Relaxed structures from a DFT study of Cu at the coincidence interface of Rh(111) with Al-terminated α-Al2O3(0001)

They can include metastable forms and reference structures, such as a clean host or a free molecule. Learned potentials proposed many of the starting structures, and made any amorphous part.

A periodic cell (Al32CuO48Rh83), relaxed in r2SCAN with the first 28 atoms held:
164
Lattice="8.0621 4.6547 0 -8.0621 4.6547 0 0 0 24.9" pbc="T T T"
O 1.308 0.843 20.363
O 2.65 3.04 20.363
O 0.077 3.103 20.363
O -2.723 3.17 20.363
O 5.339 3.17 20.363
O -3.954 5.43 20.363
O -1.381 5.367 20.363
O 4.108 5.43 20.363
O 6.681 5.367 20.363
O 1.308 5.498 20.363
O 2.65 7.694 20.363
O 0.077 7.758 20.363
Al -1.342 2.329 20.955
Al -5.374 4.656 20.955
Al 2.689 4.656 20.955
Al -1.342 6.983 20.955
Rh 0.012 1.549 23.277
Rh 2.687 1.564 23.277
Rh -4.019 3.876 23.277
Rh -1.344 3.892 23.277
Rh 1.336 3.872 23.277
Rh 4.043 3.876 23.277
Rh 6.718 3.892 23.277
Rh -2.695 6.2 23.277
Rh 0.012 6.203 23.277
Rh 2.687 6.219 23.277
Rh 5.367 6.2 23.277
Rh 1.336 8.527 23.277
Rh -1.344 0.789 0.54
Rh -5.375 3.116 0.542
Rh -2.679 3.095 0.539
Rh -0.013 3.099 0.542
Rh 2.687 3.116 0.542
Rh -6.71 5.423 0.543
Rh -4.044 5.426 0.542
Rh -1.344 5.443 0.542
Rh 1.352 5.423 0.542
Rh 4.018 5.426 0.539
Rh -2.679 7.75 0.542
Rh -0.013 7.753 0.542
Rh -0.003 0.001 2.713
Rh -4.032 2.328 2.712
Rh -1.346 2.328 2.731
Rh 1.342 2.329 2.71
Rh 4.029 2.328 2.713
Rh -5.377 4.655 2.731
Rh -2.689 4.656 2.71
Rh -0.001 4.655 2.713
Rh 2.686 4.656 2.731
Rh 5.372 4.656 2.709
Rh -1.346 6.983 2.731
Rh 1.342 6.983 2.71
Rh -2.69 1.553 4.923
Rh -0.001 1.551 4.92
Rh 2.684 1.553 4.921
Rh -6.718 3.878 4.929
Rh -4.034 3.882 4.918
Rh -1.347 3.882 4.919
Rh 1.337 3.878 4.929
Rh 4.027 3.879 4.919
Rh 6.717 3.879 4.919
Rh -2.69 6.211 4.929
Rh -0.003 6.206 4.921
Rh 2.682 6.207 4.918
Rh -1.346 0.776 7.117
Rh 1.339 0.779 7.126
Rh -5.382 3.107 7.12
Rh -2.692 3.105 7.117
Rh -0.001 3.108 7.118
Rh 2.688 3.104 7.128
Rh -4.037 5.43 7.128
Rh -1.344 5.43 7.127
Rh 1.342 5.434 7.129
Rh 4.025 5.432 7.117
Rh -2.692 7.754 7.118
Rh -0.009 7.759 7.126
Rh -1.352 2.324 9.28
Rh 1.336 2.331 9.293
Rh 4.031 2.328 9.328
Rh -2.689 4.65 9.294
Rh -5.384 4.655 9.305
Rh -0.002 4.651 9.328
Rh 2.689 4.656 9.308
Rh 5.372 4.661 9.271
Rh 8.053 4.659 9.329
Rh -1.353 6.984 9.307
Rh 1.337 6.987 9.292
Rh 4.025 6.984 9.297
Cu 5.395 6.19 11.403
Rh 2.605 1.513 11.494
Rh -0.023 1.621 11.469
Rh -1.426 3.826 11.481
Rh 1.408 3.836 11.488
Rh -4.026 3.942 11.484
Rh 6.64 3.862 11.471
Rh 4.036 3.972 11.483
Rh -2.624 6.163 11.488
Rh 2.629 6.168 11.483
Rh -0.008 6.292 11.494
Rh 1.411 8.489 11.49
Al -0.011 0.005 13.421
Al 4.032 2.33 13.426
Al -0.006 4.647 13.426
Al 4.062 6.96 13.413
O 2.57 1.518 13.806
O 0.028 1.671 13.814
O -1.467 3.841 13.813
O 1.429 3.791 13.806
O 6.595 3.848 13.807
O -3.997 3.981 13.808
O 4.063 3.997 13.809
O -2.603 6.114 13.809
O 2.579 6.18 13.808
O 0.032 6.319 13.808
O 1.421 8.448 13.807
O 5.45 6.112 13.888
Al -1.349 2.322 14.803
Al -5.373 4.648 14.784
Al 2.688 4.656 14.789
Al -1.345 6.984 14.788
Al 1.342 2.325 15.047
Al 1.346 6.982 15.043
Al -2.687 4.649 15.051
Al 5.374 4.666 15.06
O -1.33 0.872 15.998
O -2.599 3.059 15.999
O -0.084 3.061 15.977
O -5.368 3.2 15.975
O 2.693 3.197 15.971
O -6.634 5.374 15.974
O -4.118 5.386 15.971
O 1.422 5.377 15.97
O 3.934 5.379 15.996
O -1.337 5.528 15.974
O -2.606 7.705 15.976
O -0.086 7.714 15.973
Al -4.03 2.328 16.916
Al 4.031 2.327 16.913
Al -8.058 4.653 16.917
Al 0.002 4.655 16.914
Al -1.343 2.326 17.399
Al -5.374 4.655 17.391
Al 2.692 4.657 17.393
Al -1.343 6.982 17.393
O 0.024 1.446 18.189
O 2.772 1.622 18.183
O -4.013 3.773 18.187
O 4.052 3.77 18.186
O 1.245 3.918 18.183
O 6.804 3.947 18.188
O -1.257 3.95 18.189
O 0.021 6.1 18.183
O -2.789 6.242 18.183
O 5.272 6.243 18.19
O 2.769 6.278 18.187
O 1.243 8.571 18.184
Al 1.345 2.329 19.242
Al -2.686 4.655 19.242
Al 5.376 4.655 19.243
Al 1.345 6.983 19.242
Al 0.001 0.002 19.494
Al -4.03 2.328 19.494
Al 4.032 2.328 19.493
Al 0.002 4.656 19.493

A periodic cell (Al32CuO48Rh83), relaxed in r2SCAN with the first 28 atoms held:
164
Lattice="8.0621 4.6547 0 -8.0621 4.6547 0 0 0 24.9" pbc="T T T"
O 1.308 0.843 20.363
O 2.65 3.04 20.363
O 0.077 3.103 20.363
O -2.723 3.17 20.363
O 5.339 3.17 20.363
O -3.954 5.43 20.363
O -1.381 5.367 20.363
O 4.108 5.43 20.363
O 6.681 5.367 20.363
O 1.308 5.498 20.363
O 2.65 7.694 20.363
O 0.077 7.758 20.363
Al -1.342 2.329 20.955
Al -5.374 4.656 20.955
Al 2.689 4.656 20.955
Al -1.342 6.983 20.955
Rh 0.012 1.549 23.277
Rh 2.687 1.564 23.277
Rh -4.019 3.876 23.277
Rh -1.344 3.892 23.277
Rh 1.336 3.872 23.277
Rh 4.043 3.876 23.277
Rh 6.718 3.892 23.277
Rh -2.695 6.2 23.277
Rh 0.012 6.203 23.277
Rh 2.687 6.219 23.277
Rh 5.367 6.2 23.277
Rh 1.336 8.527 23.277
Rh -1.344 0.788 0.541
Rh -5.375 3.116 0.542
Rh -2.677 3.097 0.542
Rh -0.011 3.098 0.542
Rh 2.688 3.115 0.543
Rh -6.709 5.424 0.543
Rh -4.042 5.425 0.541
Rh -1.344 5.443 0.542
Rh 1.353 5.424 0.541
Rh 4.02 5.425 0.541
Rh -2.677 7.752 0.542
Rh -0.011 7.753 0.541
Rh -4.031 2.328 2.71
Rh -1.345 2.326 2.729
Rh 1.343 2.328 2.712
Rh -5.372 4.655 2.729
Rh -2.683 4.653 2.717
Rh 0.001 4.657 2.711
Rh 2.687 4.657 2.729
Rh 5.37 4.652 2.717
Rh 8.06 4.655 2.711
Rh -4.03 6.981 2.711
Rh -1.343 6.983 2.729
Rh 1.344 6.988 2.717
Rh -2.685 1.555 4.922
Rh 0.001 1.553 4.922
Rh 2.685 1.552 4.921
Rh -6.719 3.881 4.923
Rh -4.035 3.88 4.922
Rh -1.344 3.878 4.923
Rh 1.344 3.878 4.922
Rh 4.03 3.879 4.923
Rh -2.69 6.21 4.921
Rh -0.002 6.202 4.921
Rh 2.687 6.203 4.921
Rh -1.34 8.534 4.921
Rh -1.338 0.779 7.13
Rh -2.689 3.106 7.124
Rh -0.002 3.104 7.118
Rh 2.689 3.105 7.118
Rh 5.377 3.106 7.125
Rh -6.718 5.429 7.118
Rh -4.037 5.435 7.13
Rh -1.347 5.432 7.124
Rh 1.343 5.424 7.13
Rh 4.033 5.431 7.123
Rh 0 7.755 7.124
Rh 2.686 7.755 7.124
Rh 0.008 0.013 9.321
Rh -4.032 2.328 9.321
Rh -1.331 2.329 9.297
Cu 1.343 2.328 9.254
Rh 4.014 2.328 9.32
Rh 0.007 4.641 9.32
Rh 2.681 4.642 9.297
Rh -5.384 4.667 9.297
Rh -2.688 4.654 9.289
Rh 5.373 4.654 9.289
Rh -1.344 6.982 9.302
Rh 1.342 6.982 9.289
Rh 2.624 1.522 11.45
Rh 0.004 1.619 11.45
Rh 1.398 3.84 11.45
Rh -6.641 3.847 11.477
Rh -1.412 3.826 11.477
Rh 6.631 3.834 11.484
Rh -4.026 3.966 11.478
Rh 4.017 3.963 11.477
Rh -2.607 6.154 11.483
Rh 2.606 6.168 11.478
Rh 5.446 6.156 11.478
Rh 0.002 6.302 11.484
Al 0 0.016 13.414
Al -4.031 2.328 13.418
Al 4.018 2.32 13.414
Al 0.014 4.648 13.414
O 2.562 1.526 13.831
O 0.04 1.674 13.83
O 1.429 3.784 13.831
O -1.456 3.853 13.81
O 6.605 3.852 13.806
O -3.999 3.997 13.811
O 4.065 3.99 13.81
O -2.607 6.122 13.807
O 5.461 6.121 13.811
O 2.57 6.175 13.811
O 0.033 6.319 13.807
O 1.423 8.449 13.81
Al -1.341 2.33 14.791
Al -5.377 4.656 14.791
Al 2.688 4.652 14.791
Al -1.343 6.983 14.785
Al -2.687 4.656 15.046
Al 5.376 4.655 15.046
Al 1.343 6.982 15.046
Al 1.344 2.328 15.058
O -1.339 0.873 15.978
O -2.606 3.051 15.974
O -0.09 3.06 15.987
O -5.369 3.2 15.974
O 2.695 3.204 15.987
O -6.635 5.375 15.987
O -4.116 5.386 15.979
O 1.426 5.38 15.978
O 3.946 5.388 15.974
O -1.337 5.529 15.974
O -2.604 7.705 15.974
O -0.087 7.715 15.974
Al -0.001 0 16.914
Al -4.03 2.328 16.912
Al 0 4.657 16.914
Al -4.029 6.982 16.914
Al -1.341 2.329 17.394
Al -5.375 4.656 17.394
Al 2.688 4.654 17.394
Al -1.343 6.983 17.391
O 0.02 1.445 18.187
O 2.772 1.623 18.188
O -4.012 3.773 18.185
O 4.053 3.773 18.186
O 1.242 3.918 18.188
O 6.802 3.949 18.185
O -1.261 3.951 18.186
O 0.02 6.101 18.184
O -2.788 6.244 18.185
O 5.274 6.245 18.185
O 2.772 6.277 18.185
O 1.242 8.569 18.186
Al 1.345 2.329 19.242
Al -2.686 4.656 19.241
Al 5.376 4.656 19.241
Al 1.345 6.983 19.241
Al 0.001 0.001 19.493
Al -4.03 2.328 19.492
Al 4.032 2.328 19.493
Al 0.001 4.656 19.493

A periodic cell (Al32CuO48Rh83), relaxed in r2SCAN with the first 28 atoms held:
164
Lattice="8.0621 4.6547 0 -8.0621 4.6547 0 0 0 24.9" pbc="T T T"
O 1.308 0.843 20.363
O 2.65 3.04 20.363
O 0.077 3.103 20.363
O -2.723 3.17 20.363
O 5.339 3.17 20.363
O -3.954 5.43 20.363
O -1.381 5.367 20.363
O 4.108 5.43 20.363
O 6.681 5.367 20.363
O 1.308 5.498 20.363
O 2.65 7.694 20.363
O 0.077 7.758 20.363
Al -1.342 2.329 20.955
Al -5.374 4.656 20.955
Al 2.689 4.656 20.955
Al -1.342 6.983 20.955
Rh 0.012 1.549 23.277
Rh 2.687 1.564 23.277
Rh -4.019 3.876 23.277
Rh -1.344 3.892 23.277
Rh 1.336 3.872 23.277
Rh 4.043 3.876 23.277
Rh 6.718 3.892 23.277
Rh -2.695 6.2 23.277
Rh 0.012 6.203 23.277
Rh 2.687 6.219 23.277
Rh 5.367 6.2 23.277
Rh 1.336 8.527 23.277
Rh -1.343 0.789 0.542
Rh -5.374 3.117 0.541
Rh -2.677 3.095 0.542
Rh -0.012 3.098 0.541
Rh 2.688 3.117 0.542
Rh -6.707 5.422 0.541
Rh -4.043 5.425 0.541
Rh -1.343 5.445 0.541
Rh 1.355 5.422 0.541
Rh 4.018 5.425 0.541
Rh -2.677 7.75 0.542
Rh -0.013 7.753 0.541
Rh -1.343 2.328 2.732
Rh 1.345 2.326 2.707
Rh 4.031 2.327 2.711
Rh -8.06 4.654 2.71
Rh -5.37 4.652 2.738
Rh -2.687 4.657 2.707
Rh -0.001 4.656 2.71
Rh 2.683 4.652 2.738
Rh 5.372 4.654 2.707
Rh -1.344 6.987 2.738
Rh 1.343 6.982 2.707
Rh 4.03 6.981 2.71
Rh -2.686 1.552 4.921
Rh -0.001 1.553 4.92
Rh 2.684 1.554 4.921
Rh -4.03 3.877 4.923
Rh -1.345 3.877 4.92
Rh 1.342 3.878 4.924
Rh 4.035 3.879 4.921
Rh 6.718 3.881 4.923
Rh -2.689 6.203 4.922
Rh 0.002 6.202 4.92
Rh 2.689 6.21 4.92
Rh 1.339 8.534 4.921
Rh -1.344 0.775 7.117
Rh 1.339 0.776 7.13
Rh -5.377 3.107 7.123
Rh -2.688 3.103 7.117
Rh 0 3.104 7.117
Rh 2.69 3.107 7.123
Rh -4.037 5.431 7.123
Rh -1.342 5.425 7.13
Rh 1.348 5.43 7.124
Rh 4.033 5.434 7.129
Rh -2.685 7.753 7.124
Rh -0.004 7.754 7.123
Rh -0.009 0.013 9.32
Rh -4.016 2.328 9.32
Cu -1.344 2.327 9.261
Rh 1.329 2.328 9.284
Rh 4.031 2.327 9.321
Rh -2.682 4.641 9.284
Rh -0.008 4.64 9.32
Rh -5.376 4.654 9.301
Rh 2.685 4.655 9.302
Rh 5.382 4.665 9.284
Rh -1.344 6.982 9.301
Rh 1.342 6.982 9.287
Rh -2.632 1.519 11.446
Rh -0.003 1.616 11.446
Rh -1.401 3.845 11.446
Rh -6.636 3.831 11.483
Rh 1.407 3.822 11.477
Rh 6.637 3.85 11.476
Rh -4.017 3.961 11.476
Rh 4.026 3.966 11.478
Rh -5.451 6.158 11.478
Rh -2.611 6.165 11.478
Rh 2.603 6.157 11.483
Rh -0.002 6.302 11.483
Al 0.002 0.018 13.414
Al -4.017 2.318 13.414
Al 4.031 2.328 13.418
Al -0.015 4.648 13.414
O 2.569 1.523 13.81
O 0.03 1.676 13.831
O -1.465 3.844 13.831
O 1.423 3.796 13.808
O 6.607 3.852 13.807
O -3.998 3.99 13.808
O 4.066 3.997 13.81
O -2.603 6.118 13.811
O 5.468 6.119 13.83
O 2.574 6.18 13.806
O 0.033 6.319 13.807
O 1.424 8.45 13.807
Al -1.343 2.328 14.804
Al -5.374 4.654 14.786
Al 2.686 4.656 14.786
Al -1.342 6.984 14.786
Al 1.341 2.328 15.05
Al -2.685 4.652 15.05
Al 5.377 4.659 15.049
Al 1.344 6.983 15.043
O -1.338 0.873 15.988
O -2.606 3.052 15.988
O -0.085 3.06 15.989
O -5.369 3.2 15.974
O 2.693 3.201 15.974
O -6.634 5.376 15.978
O -4.117 5.387 15.974
O 1.425 5.378 15.974
O 3.942 5.386 15.978
O -1.337 5.531 15.978
O -2.605 7.706 15.974
O -0.086 7.715 15.974
Al -4.032 2.328 16.914
Al 4.032 2.328 16.912
Al -8.06 4.655 16.914
Al 0.001 4.657 16.914
Al -1.343 2.328 17.399
Al -5.374 4.656 17.391
Al 2.689 4.656 17.391
Al -1.343 6.982 17.391
O 0.021 1.445 18.189
O 2.772 1.623 18.184
O -4.013 3.773 18.186
O 4.052 3.772 18.184
O 1.244 3.918 18.186
O 6.803 3.948 18.186
O -1.26 3.951 18.189
O 0.021 6.101 18.185
O -2.789 6.244 18.184
O 5.272 6.243 18.189
O 2.771 6.277 18.185
O 1.243 8.571 18.185
Al 1.345 2.329 19.241
Al -2.687 4.656 19.241
Al 5.376 4.655 19.241
Al 1.345 6.983 19.241
Al 0.001 0.001 19.493
Al -4.03 2.328 19.493
Al 4.032 2.328 19.492
Al 0.002 4.656 19.493

A periodic cell (Al32CuO48Rh83), relaxed in r2SCAN with the first 28 atoms held:
164
Lattice="8.0621 4.6547 0 -8.0621 4.6547 0 0 0 24.9" pbc="T T T"
O 1.308 0.843 20.363
O 2.65 3.04 20.363
O 0.077 3.103 20.363
O -2.723 3.17 20.363
O 5.339 3.17 20.363
O -3.954 5.43 20.363
O -1.381 5.367 20.363
O 4.108 5.43 20.363
O 6.681 5.367 20.363
O 1.308 5.498 20.363
O 2.65 7.694 20.363
O 0.077 7.758 20.363
Al -1.342 2.329 20.955
Al -5.374 4.656 20.955
Al 2.689 4.656 20.955
Al -1.342 6.983 20.955
Rh 0.012 1.549 23.277
Rh 2.687 1.564 23.277
Rh -4.019 3.876 23.277
Rh -1.344 3.892 23.277
Rh 1.336 3.872 23.277
Rh 4.043 3.876 23.277
Rh 6.718 3.892 23.277
Rh -2.695 6.2 23.277
Rh 0.012 6.203 23.277
Rh 2.687 6.219 23.277
Rh 5.367 6.2 23.277
Rh 1.336 8.527 23.277
Rh -1.342 0.789 0.543
Rh -5.373 3.115 0.542
Rh -2.678 3.095 0.542
Rh -0.012 3.1 0.541
Rh 2.689 3.115 0.543
Rh -6.709 5.423 0.543
Rh -4.043 5.427 0.542
Rh -1.342 5.444 0.542
Rh 1.353 5.423 0.543
Rh 4.019 5.427 0.542
Rh -2.679 7.75 0.542
Rh -0.012 7.754 0.542
Rh 0 0 2.715
Rh -4.027 2.325 2.72
Rh -1.343 2.33 2.73
Rh 1.342 2.33 2.709
Rh 4.026 2.325 2.72
Rh -5.374 4.654 2.73
Rh -2.687 4.655 2.708
Rh 0 4.66 2.72
Rh 2.688 4.655 2.731
Rh 5.374 4.654 2.709
Rh -1.345 6.983 2.73
Rh 1.345 6.983 2.709
Rh -2.686 1.551 4.926
Rh 0.001 1.55 4.922
Rh 2.685 1.551 4.925
Rh -6.72 3.88 4.923
Rh -4.034 3.883 4.921
Rh -1.346 3.875 4.922
Rh 1.345 3.875 4.922
Rh 4.034 3.883 4.922
Rh 6.719 3.88 4.922
Rh -2.683 6.207 4.923
Rh 0 6.209 4.925
Rh 2.682 6.207 4.922
Rh -1.34 0.774 7.126
Rh 1.34 0.774 7.126
Rh -5.38 3.108 7.131
Rh -2.691 3.102 7.124
Rh -0.002 3.097 7.13
Rh 2.692 3.103 7.125
Rh 5.38 3.106 7.131
Rh -4.031 5.435 7.124
Rh -1.34 5.428 7.124
Rh 1.342 5.427 7.125
Rh 4.028 5.435 7.125
Rh -0.001 7.763 7.126
Cu 0 0.001 9.347
Rh -4.031 2.328 9.32
Rh -1.339 2.317 9.3
Rh 1.337 2.317 9.287
Rh 4.03 2.327 9.32
Rh -5.387 4.656 9.3
Rh -2.688 4.654 9.284
Rh -0.001 4.655 9.32
Rh 2.687 4.656 9.298
Rh 5.385 4.655 9.287
Rh -1.338 6.992 9.3
Rh 1.337 6.992 9.287
Rh 2.602 1.504 11.478
Rh -0.001 1.656 11.478
Rh -1.419 3.842 11.479
Rh 1.415 3.838 11.479
Rh 6.627 3.828 11.477
Rh -4.028 3.961 11.478
Rh 4.028 3.961 11.479
Rh -2.62 6.162 11.479
Rh 2.615 6.163 11.479
Rh 5.457 6.157 11.478
Rh -0.001 6.303 11.478
Rh 1.432 8.48 11.478
Al 0.001 0.001 13.4
Al -4.031 2.329 13.418
Al 4.032 2.328 13.418
Al 0 4.655 13.418
O 2.57 1.523 13.812
O 0.034 1.664 13.812
O 1.427 3.792 13.816
O -1.46 3.851 13.815
O 6.606 3.853 13.811
O -3.997 3.996 13.815
O 4.065 3.996 13.815
O -2.603 6.12 13.815
O 5.459 6.12 13.812
O 2.57 6.178 13.815
O 0.034 6.323 13.812
O 1.424 8.449 13.812
Al -1.342 2.327 14.79
Al -5.376 4.655 14.79
Al 2.688 4.655 14.792
Al -1.342 6.984 14.789
Al 1.344 2.327 15.049
Al 5.376 4.656 15.048
Al 1.344 6.984 15.048
Al -2.687 4.655 15.05
O -1.338 0.874 15.977
O -2.605 3.05 15.977
O -0.086 3.059 15.977
O -5.369 3.201 15.977
O 2.694 3.201 15.978
O -6.636 5.378 15.978
O -4.118 5.388 15.977
O 1.426 5.378 15.977
O 3.945 5.388 15.977
O -1.337 5.529 15.977
O -2.605 7.706 15.976
O -0.087 7.714 15.978
Al 0.001 0.001 16.913
Al -4.031 2.328 16.914
Al 4.032 2.328 16.914
Al 0.001 4.655 16.914
Al -1.343 2.328 17.394
Al -5.374 4.656 17.394
Al 2.688 4.656 17.394
Al -1.342 6.983 17.394
O 0.02 1.446 18.185
O 2.771 1.623 18.186
O -4.011 3.773 18.185
O 4.052 3.773 18.185
O -1.26 3.95 18.185
O 1.242 3.917 18.185
O 6.802 3.95 18.185
O 0.02 6.1 18.186
O -2.788 6.244 18.185
O 5.273 6.244 18.186
O 2.771 6.277 18.185
O 1.242 8.571 18.185
Al 1.345 2.329 19.242
Al -2.686 4.656 19.242
Al 5.376 4.656 19.242
Al 1.345 6.983 19.242
Al 0.001 0.001 19.493
Al -4.03 2.328 19.494
Al 4.032 2.328 19.494
Al 0.001 4.656 19.494

A slab (Al32CuO48Rh83), relaxed in r2SCAN with the first 28 atoms held:
164
Lattice="8.0621 4.6547 0 -8.0621 4.6547 0 0 0 35.74" pbc="T T F"
O 1.308 0.843 13.251
O 2.65 3.039 13.251
O 0.077 3.103 13.251
O -2.723 3.17 13.251
O 5.34 3.17 13.251
O -3.954 5.43 13.251
O -1.381 5.367 13.251
O 4.108 5.43 13.251
O 6.681 5.367 13.251
O 1.308 5.497 13.251
O 2.65 7.694 13.251
O 0.077 7.757 13.251
Al -1.342 2.328 13.843
Al -5.373 4.655 13.843
Al 2.689 4.655 13.843
Al -1.342 6.983 13.843
Rh 0.012 1.548 16.164
Rh 2.687 1.564 16.164
Rh -4.019 3.876 16.164
Rh -1.344 3.891 16.164
Rh 1.336 3.872 16.164
Rh 4.043 3.876 16.164
Rh 6.718 3.891 16.164
Rh -2.695 6.199 16.164
Rh 0.012 6.203 16.164
Rh 2.687 6.219 16.164
Rh 5.367 6.199 16.164
Rh 1.336 8.527 16.164
Al 0.001 0.001 6.5
Al -4.03 2.328 6.5
Al 4.032 2.328 6.5
Al 0.001 4.655 6.5
O 2.576 1.531 6.708
O 0.039 1.661 6.708
O 1.419 3.792 6.708
O -1.455 3.859 6.708
O 6.607 3.859 6.708
O -3.991 3.988 6.708
O 4.07 3.988 6.708
O -2.612 6.12 6.708
O 5.451 6.12 6.708
O 2.576 6.186 6.708
O 0.039 6.315 6.708
O 1.42 8.447 6.708
Al -1.342 2.328 7.623
Al -5.373 4.655 7.623
Al 2.689 4.655 7.623
Al -1.342 6.983 7.623
Al 1.345 2.328 7.877
Al -2.686 4.655 7.877
Al 5.376 4.655 7.877
Al 1.345 6.983 7.877
O -1.342 0.876 8.885
O -2.6 3.054 8.885
O -0.085 3.055 8.885
O -5.373 3.203 8.885
O 2.689 3.203 8.885
O -6.631 5.381 8.885
O -4.116 5.382 8.885
O 1.431 5.381 8.885
O 3.946 5.382 8.885
O -1.342 5.531 8.885
O -2.6 7.708 8.885
O -0.085 7.709 8.885
Al 0.001 0.001 9.773
Al -4.03 2.328 9.773
Al 4.032 2.328 9.773
Al 0.001 4.655 9.773
Al -1.342 2.328 10.22
Al -5.373 4.655 10.22
Al 2.689 4.655 10.22
Al -1.342 6.983 10.22
O 0.011 1.448 11.091
O 2.774 1.613 11.091
O -4.02 3.776 11.091
O 4.042 3.776 11.091
O -1.257 3.94 11.091
O 1.25 3.923 11.091
O 6.805 3.94 11.091
O 0.011 6.103 11.091
O -2.781 6.251 11.091
O 2.774 6.268 11.091
O 5.281 6.251 11.09
O 1.25 8.578 11.091
Al 1.345 2.328 12.083
Al -2.686 4.655 12.083
Al 5.376 4.656 12.083
Al 1.345 6.983 12.083
Al 0.001 0.001 12.347
Al -4.03 2.328 12.347
Al 4.033 2.328 12.347
Al 0.001 4.655 12.347
Rh -1.344 0.789 18.323
Rh -5.375 3.116 18.325
Rh -2.677 3.094 18.323
Rh -0.012 3.098 18.325
Rh 2.688 3.116 18.326
Rh -6.708 5.422 18.326
Rh -4.043 5.425 18.325
Rh -1.343 5.443 18.326
Rh 1.354 5.422 18.325
Rh 4.018 5.425 18.323
Rh -2.677 7.749 18.325
Rh -0.012 7.752 18.325
Rh -1.346 2.326 20.513
Rh 1.342 2.326 20.496
Rh 4.029 2.327 20.497
Rh -5.376 4.653 20.514
Rh -2.689 4.655 20.497
Rh -0.002 4.653 20.497
Rh 2.685 4.653 20.515
Rh 5.373 4.655 20.495
Rh -1.345 6.982 20.514
Rh 1.343 6.981 20.496
Rh 4.03 6.98 20.496
Rh -0.001 9.307 20.497
Rh -0.001 1.55 22.704
Rh 2.686 1.551 22.705
Rh -4.031 3.879 22.704
Rh -1.346 3.879 22.704
Rh 1.338 3.876 22.712
Rh 4.029 3.878 22.704
Rh 6.718 3.879 22.704
Rh -2.689 6.209 22.713
Rh -0.001 6.205 22.705
Rh 2.686 6.205 22.704
Rh 5.373 6.205 22.71
Rh 1.346 8.531 22.713
Rh 1.342 0.778 24.912
Rh -2.688 3.102 24.91
Rh 0.002 3.104 24.904
Rh 2.69 3.102 24.913
Rh -4.036 5.427 24.913
Rh -1.342 5.427 24.912
Rh 1.344 5.433 24.913
Rh 4.029 5.429 24.911
Rh 6.717 5.43 24.91
Rh -2.689 7.752 24.905
Rh -0.006 7.756 24.913
Rh 2.682 7.759 24.905
Rh -1.358 2.319 27.091
Rh 1.338 2.33 27.084
Rh -5.38 4.649 27.091
Rh -2.689 4.648 27.086
Rh -0.001 4.648 27.085
Rh 2.689 4.656 27.092
Rh 5.373 4.666 27.086
Rh 8.056 4.656 27.086
Rh -4.028 6.981 27.086
Rh -1.351 6.98 27.091
Rh 1.344 6.985 27.085
Rh 4.04 6.974 27.086
Rh -0.011 1.548 29.233
Rh 2.684 1.549 29.241
Rh -4.032 3.876 29.233
Rh -1.352 3.871 29.233
Rh 1.338 3.876 29.239
Rh 4.027 3.885 29.234
Rh 6.715 3.879 29.233
Rh -2.691 6.206 29.24
Rh -0.004 6.204 29.241
Rh 2.69 6.2 29.234
Rh 1.342 8.53 29.24
Cu 5.37 6.203 29.28
